Relaxed surfaces of AgCuSnTe3 (P21/m)

Miller indices refer to the conventional cell with roughly a = 8.4 Å, b = 4.4 Å, c = 8.8 Å, beta = 91.2°. A slab's termination, or an adsorbate's site, needn't be the most stable one. Unless it was free, the lattice is the bulk crystal's, which may come from another functional.

A (001) slab with H added as an adsorbate (4 Ag, 4 Cu, 1 H, 4 Sn and 12 Te atoms), relaxed in r2SCAN+rVV10 with the first 12 atoms held:
25
Lattice="-8.5891 0 0 -4.2945 -8.3003 0 0 0 20.3436" pbc="T T F"
Te -7.515 -2.738 6.028
Te -3.221 -2.738 6.028
Te -11.81 -7.132 6.051
Te -7.515 -7.132 6.051
Ag -5.368 -0.698 6.416
Ag -1.074 -0.698 6.416
Sn -9.663 -4.79 6.453
Sn -5.368 -4.79 6.453
Cu -7.515 -3.43 8.625
Cu -3.221 -3.43 8.625
Te -5.368 -1.965 9.091
Te -1.074 -1.965 9.091
Te -11.808 -6.28 8.783
Te -7.518 -6.28 8.783
Cu -9.663 -4.801 9.177
Cu -5.368 -4.791 9.174
Sn -7.652 -3.112 11.427
Sn -3.084 -3.112 11.427
Ag -11.886 -7.272 11.656
Ag -7.44 -7.272 11.656
Te -5.368 -0.851 11.674
Te -9.663 -5.329 11.806
Te -5.368 -5.185 11.772
Te -1.074 -0.704 12.584
H -1.074 -0.203 14.191

A (001) slab with H added as an adsorbate (4 Ag, 4 Cu, 1 H, 4 Sn and 12 Te atoms), relaxed in r2SCAN+rVV10 with the first 12 atoms held:
25
Lattice="-8.5891 0 0 -4.2945 -8.3003 0 0 0 20.3436" pbc="T T F"
Te -7.515 -2.738 6.028
Te -3.221 -2.738 6.028
Te -11.81 -7.132 6.051
Te -7.515 -7.132 6.051
Ag -5.368 -0.698 6.416
Ag -1.074 -0.698 6.416
Sn -9.663 -4.79 6.453
Sn -5.368 -4.79 6.453
Cu -7.515 -3.43 8.625
Cu -3.221 -3.43 8.625
Te -5.368 -1.965 9.091
Te -1.074 -1.965 9.091
Te -7.554 -6.269 8.825
Te -3.296 -6.275 8.759
Cu -9.674 -4.798 9.191
Cu -5.4 -4.744 9.223
Sn -3.115 -3.413 11.379
Ag -11.519 -7.26 11.517
Ag -7.12 -7.583 11.642
Te -5.116 -5.607 11.725
Sn -8.26 -2.297 11.705
Te -5.193 -0.78 11.669
Te -9.309 -5.064 11.819
Te -1.598 -0.995 13.572
H -4.62 -8.279 13.955

A (001) slab with H added as an adsorbate (4 Ag, 4 Cu, 1 H, 4 Sn and 12 Te atoms), relaxed in r2SCAN+rVV10 with the first 12 atoms held:
25
Lattice="-8.5891 0 0 -4.2945 -8.3003 0 0 0 20.3436" pbc="T T F"
Te -7.515 -2.738 6.028
Te -3.221 -2.738 6.028
Te -11.81 -7.132 6.051
Te -7.515 -7.132 6.051
Ag -5.368 -0.698 6.416
Ag -1.074 -0.698 6.416
Sn -9.663 -4.79 6.453
Sn -5.368 -4.79 6.453
Cu -7.515 -3.43 8.625
Cu -3.221 -3.43 8.625
Te -5.368 -1.965 9.091
Te -1.074 -1.965 9.091
Te -11.81 -6.259 8.781
Te -7.515 -6.296 8.764
Cu -9.661 -4.799 9.199
Cu -5.37 -4.799 9.199
Sn -7.515 -3.427 11.425
Ag -11.81 -7.52 11.481
Ag -7.515 -7.464 11.519
Te -9.686 -5.482 11.761
Te -5.345 -5.482 11.761
Te -5.346 -1.089 11.775
Te -1.096 -1.089 11.775
Sn -3.221 -3.351 12.222
H -3.221 -3.307 13.994

A (001) slab (4 Ag, 4 Cu, 4 Sn and 12 Te atoms), relaxed in r2SCAN+rVV10 with the first 12 atoms held:
24
Lattice="-8.5891 0 0 -4.2945 -8.3003 0 0 0 20.3436" pbc="T T F"
Te -7.515 -2.738 6.028
Te -3.221 -2.738 6.028
Te -11.81 -7.132 6.051
Te -7.515 -7.132 6.051
Ag -5.368 -0.698 6.416
Ag -1.074 -0.698 6.416
Sn -9.663 -4.79 6.453
Sn -5.368 -4.79 6.453
Cu -7.515 -3.43 8.625
Cu -3.221 -3.43 8.625
Te -5.368 -1.965 9.091
Te -1.074 -1.965 9.091
Te -7.49 -6.243 8.81
Te -3.246 -6.243 8.81
Cu -9.663 -4.818 9.155
Cu -5.368 -4.718 9.21
Sn -7.903 -2.812 11.573
Sn -2.833 -2.812 11.573
Te -5.368 -0.696 11.622
Ag -12.057 -7.359 11.655
Ag -7.268 -7.359 11.655
Te -5.368 -5.281 11.742
Te -9.663 -5.21 11.771
Te -1.074 -0.847 12.996

A (001) slab (4 Ag, 4 Cu, 4 Sn and 12 Te atoms), relaxed in r2SCAN+rVV10 with the first 12 atoms held:
24
Lattice="-8.5891 0 0 -4.2945 -8.3003 0 0 0 20.3436" pbc="T T F"
Te -7.515 -2.738 6.028
Te -3.221 -2.738 6.028
Te -11.81 -7.132 6.051
Te -7.515 -7.132 6.051
Ag -5.368 -0.698 6.416
Ag -1.074 -0.698 6.416
Sn -9.663 -4.79 6.453
Sn -5.368 -4.79 6.453
Cu -7.515 -3.43 8.625
Cu -3.221 -3.43 8.625
Te -5.368 -1.965 9.091
Te -1.074 -1.965 9.091
Te -11.81 -6.335 8.761
Te -7.515 -6.337 8.761
Cu -9.661 -4.863 9.212
Cu -5.37 -4.863 9.212
Ag -11.81 -7.59 11.425
Ag -7.515 -7.595 11.425
Sn -7.515 -3.491 11.402
Sn -3.221 -3.495 11.402
Te -9.662 -5.553 11.812
Te -5.369 -5.553 11.812
Te -5.37 -1.153 11.802
Te -1.072 -1.153 11.802

A (001) slab with CO added as an adsorbate (4 Ag, 1 C, 4 Cu, 1 O, 4 Sn and 12 Te atoms), relaxed in r2SCAN+rVV10 with the first 12 atoms held:
26
Lattice="-8.5891 0 0 -4.2945 -8.3003 0 0 0 20.3436" pbc="T T F"
Te -7.515 -2.738 6.028
Te -3.221 -2.738 6.028
Te -11.81 -7.132 6.051
Te -7.515 -7.132 6.051
Ag -5.368 -0.698 6.416
Ag -1.074 -0.698 6.416
Sn -9.663 -4.79 6.453
Sn -5.368 -4.79 6.453
Cu -7.515 -3.43 8.625
Cu -3.221 -3.43 8.625
Te -5.368 -1.965 9.091
Te -1.074 -1.965 9.091
Te -11.798 -6.263 8.807
Te -7.464 -6.267 8.824
Cu -9.646 -4.81 9.159
Cu -5.336 -4.744 9.19
Sn -7.57 -3.149 11.574
Te -5.246 -0.76 11.641
Ag -11.923 -7.408 11.668
Te -5.306 -5.366 11.724
Sn -2.452 -2.382 11.703
Te -9.815 -5.135 11.782
Ag -7.517 -7.016 11.877
Te -8.925 -1.094 13.207
C -7.407 -7.211 14.176
O -7.169 -6.682 15.146

A (001) slab (4 Ag, 4 Cu, 4 Sn and 12 Te atoms), relaxed in r2SCAN+rVV10 with the first 12 atoms held:
24
Lattice="-8.5891 0 0 -4.2945 -8.3003 0 0 0 20.3436" pbc="T T F"
Te -7.515 -2.738 6.028
Te -3.221 -2.738 6.028
Te -11.81 -7.132 6.051
Te -7.515 -7.132 6.051
Ag -5.368 -0.698 6.416
Ag -1.074 -0.698 6.416
Sn -9.663 -4.79 6.453
Sn -5.368 -4.79 6.453
Cu -7.515 -3.43 8.625
Cu -3.221 -3.43 8.625
Te -5.368 -1.965 9.091
Te -1.074 -1.965 9.091
Te -11.789 -6.264 8.812
Te -7.455 -6.253 8.787
Cu -9.643 -4.81 9.157
Cu -5.328 -4.744 9.213
Ag -7.493 -7.238 11.575
Sn -7.594 -3.191 11.59
Ag -11.927 -7.433 11.665
Te -5.404 -5.481 11.732
Sn -2.439 -2.402 11.697
Te -5.255 -0.795 11.691
Te -9.823 -5.165 11.775
Te -8.929 -1.117 13.216

A (001) slab (4 Ag, 4 Cu, 4 Sn and 12 Te atoms), relaxed in HSE06+D4 with the first 12 atoms held:
24
Lattice="-8.5891 0 0 -4.2945 -8.3003 0 0 0 20.3436" pbc="T T F"
Te -7.515 -2.738 6.028
Te -3.221 -2.738 6.028
Te -11.81 -7.132 6.051
Te -7.515 -7.132 6.051
Ag -5.368 -0.698 6.416
Ag -1.074 -0.698 6.416
Sn -9.663 -4.79 6.453
Sn -5.368 -4.79 6.453
Cu -7.515 -3.43 8.625
Cu -3.221 -3.43 8.625
Te -5.368 -1.965 9.091
Te -1.074 -1.965 9.091
Te -7.487 -6.267 8.753
Te -3.249 -6.267 8.753
Cu -9.663 -4.864 9.177
Cu -5.368 -4.743 9.241
Sn -7.887 -2.91 11.515
Sn -2.849 -2.91 11.515
Ag -12.099 -7.458 11.556
Ag -7.227 -7.458 11.556
Te -5.368 -0.756 11.579
Te -5.368 -5.342 11.733
Te -9.663 -5.272 11.753
Te -1.074 -0.976 12.916

A (001) slab with H added as an adsorbate (4 Ag, 4 Cu, 1 H, 4 Sn and 12 Te atoms), relaxed in HSE06+D4 with the first 12 atoms held:
25
Lattice="-8.5891 0 0 -4.2945 -8.3003 0 0 0 20.3436" pbc="T T F"
Te -7.515 -2.738 6.028
Te -3.221 -2.738 6.028
Te -11.81 -7.132 6.051
Te -7.515 -7.132 6.051
Ag -5.368 -0.698 6.416
Ag -1.074 -0.698 6.416
Sn -9.663 -4.79 6.453
Sn -5.368 -4.79 6.453
Cu -7.515 -3.43 8.625
Cu -3.221 -3.43 8.625
Te -5.368 -1.965 9.091
Te -1.074 -1.965 9.091
Te -11.805 -6.284 8.735
Te -7.521 -6.284 8.735
Cu -9.663 -4.809 9.208
Cu -5.368 -4.819 9.216
Sn -7.664 -3.153 11.43
Sn -3.072 -3.153 11.43
Ag -11.894 -7.328 11.577
Ag -7.431 -7.328 11.577
Te -5.368 -0.891 11.637
Te -9.663 -5.36 11.787
Te -5.368 -5.22 11.779
Te -1.074 -0.775 12.488
H -1.074 -0.333 14.11

A (001) slab with CO added as an adsorbate (4 Ag, 1 C, 4 Cu, 1 O, 4 Sn and 12 Te atoms), relaxed in HSE06+D4 with the first 12 atoms held:
26
Lattice="-8.5891 0 0 -4.2945 -8.3003 0 0 0 20.3436" pbc="T T F"
Te -7.515 -2.738 6.028
Te -3.221 -2.738 6.028
Te -11.81 -7.132 6.051
Te -7.515 -7.132 6.051
Ag -5.368 -0.698 6.416
Ag -1.074 -0.698 6.416
Sn -9.663 -4.79 6.453
Sn -5.368 -4.79 6.453
Cu -7.515 -3.43 8.625
Cu -3.221 -3.43 8.625
Te -5.368 -1.965 9.091
Te -1.074 -1.965 9.091
Te -11.764 -6.284 8.749
Te -7.433 -6.289 8.753
Cu -9.619 -4.848 9.182
Cu -5.313 -4.78 9.223
Sn -7.57 -3.29 11.513
Ag -11.927 -7.504 11.608
Te -5.203 -0.859 11.621
Ag -7.495 -7.156 11.725
Te -5.325 -5.455 11.722
Sn -2.447 -2.474 11.652
Te -9.842 -5.21 11.766
Te -8.887 -1.227 13.124
C -7.424 -7.319 14.288
O -7.117 -6.802 15.236
